Relaxed structures: TiCr2AlC2

A uniaxial stress strained TiCr2AlC2 along [0001]. Positive strain is tensile. The atoms and the rest of the lattice relaxed, so that the only stress is the imposed one.

TiCr2AlC2 (P63/mmc), -2% uniaxial strain along [0001], spin-polarized, relaxed in PBEsol:
{"group": "P6_3/mmc", "cell": {"a": 2.901, "c": 17.324}, "sites": [["Al", "2b", 0, 0, 0.25], ["C", "4f", "1/3", "2/3", 0.5754], ["Cr", "4f", "1/3", "2/3", 0.1321], ["Ti", "2a", 0, 0, 0]]}

TiCr2AlC2 (P63/mmc), -1% uniaxial strain along [0001], spin-polarized, relaxed in PBEsol:
{"group": "P6_3/mmc", "cell": {"a": 2.891, "c": 17.501}, "sites": [["Al", "2b", 0, 0, 0.25], ["C", "4f", "1/3", "2/3", 0.5752], ["Cr", "4f", "1/3", "2/3", 0.132], ["Ti", "2a", 0, 0, 0]]}

TiCr2AlC2 (P63/mmc), +1% uniaxial strain along [0001], spin-polarized, relaxed in PBEsol:
{"group": "P6_3/mmc", "cell": {"a": 2.873, "c": 17.854}, "sites": [["Al", "2b", 0, 0, 0.25], ["C", "4f", "1/3", "2/3", 0.5747], ["Cr", "4f", "1/3", "2/3", 0.1317], ["Ti", "2a", 0, 0, 0]]}

TiCr2AlC2 (P63/mmc), +2% uniaxial strain along [0001], spin-polarized, relaxed in PBEsol:
{"group": "P6_3/mmc", "cell": {"a": 2.863, "c": 18.031}, "sites": [["Al", "2b", 0, 0, 0.25], ["C", "4f", "1/3", "2/3", 0.5744], ["Cr", "4f", "1/3", "2/3", 0.1316], ["Ti", "2a", 0, 0, 0]]}

TiCr2AlC2 (P63/mmc), +2% uniaxial strain along [0001], other dimensions held, spin-polarized, relaxed in PBEsol:
{"group": "P6_3/mmc", "cell": {"a": 2.882, "c": 18.031}, "sites": [["Al", "2b", 0, 0, 0.25], ["C", "4f", "1/3", "2/3", 0.5745], ["Cr", "4f", "1/3", "2/3", 0.1309], ["Ti", "2a", 0, 0, 0]]}
